Relaxed crystal structures

HfAl3 (I4/mmm), relaxed in PBE:
{"group": "I4/mmm", "cell": {"a": 3.945, "c": 8.913}, "sites": [["Hf", "2a", 0, 0, 0], ["Al", "2b", 0, 0, 0.5], ["Al", "4d", 0, 0.5, 0.25]]}

La3Sn (I4/mmm), relaxed in PBE:
{"group": "I4/mmm", "cell": {"a": 4.97, "c": 10.424}, "sites": [["Sn", "2a", 0, 0, 0], ["La", "2b", 0, 0, 0.5], ["La", "4d", 0, 0.5, 0.25]]}

La2PtIn (Fm-3m), relaxed in PBE:
{"group": "Fm-3m", "cell": {"a": 7.641}, "sites": [["La", "8c", 0.25, 0.25, 0.25], ["Pt", "4a", 0, 0, 0], ["In", "4b", 0.5, 0.5, 0.5]]}

Sc3Zr (I4/mmm), relaxed in PBE:
{"group": "I4/mmm", "cell": {"a": 4.591, "c": 9.055}, "sites": [["Zr", "2a", 0, 0, 0], ["Sc", "2b", 0, 0, 0.5], ["Sc", "4d", 0, 0.5, 0.25]]}

Sc (Fm-3m), relaxed in PBE:
{"group": "Fm-3m", "cell": {"a": 4.62}, "sites": [["Sc", "4a", 0, 0, 0]]}

Sc2ZrAl (I4/mmm), relaxed in PBE:
{"group": "I4/mmm", "cell": {"a": 4.313, "c": 9.156}, "sites": [["Zr", "2a", 0, 0, 0], ["Al", "2b", 0, 0, 0.5], ["Sc", "4d", 0, 0.5, 0.25]]}

Sc3Re (Fm-3m), relaxed in PBE:
{"group": "Fm-3m", "cell": {"a": 6.794}, "sites": [["Sc", "4a", 0, 0, 0], ["Sc", "8c", 0.25, 0.25, 0.25], ["Re", "4b", 0.5, 0.5, 0.5]]}

ScRe (Pm-3m), relaxed in PBE:
{"group": "Pm-3m", "cell": {"a": 3.254}, "sites": [["Sc", "1a", 0, 0, 0], ["Re", "1b", 0.5, 0.5, 0.5]]}

ScZr3 (I4/mmm), relaxed in PBE:
{"group": "I4/mmm", "cell": {"a": 4.528, "c": 9.076}, "sites": [["Sc", "2a", 0, 0, 0], ["Zr", "2b", 0, 0, 0.5], ["Zr", "4d", 0, 0.5, 0.25]]}

Lu3Zr (I4/mmm), relaxed in PBE:
{"group": "I4/mmm", "cell": {"a": 4.775, "c": 9.483}, "sites": [["Zr", "2a", 0, 0, 0], ["Lu", "2b", 0, 0, 0.5], ["Lu", "4d", 0, 0.5, 0.25]]}

LiLa2Ir (Fm-3m), relaxed in PBE:
{"group": "Fm-3m", "cell": {"a": 7.316}, "sites": [["La", "8c", 0.25, 0.25, 0.25], ["Ir", "4a", 0, 0, 0], ["Li", "4b", 0.5, 0.5, 0.5]]}
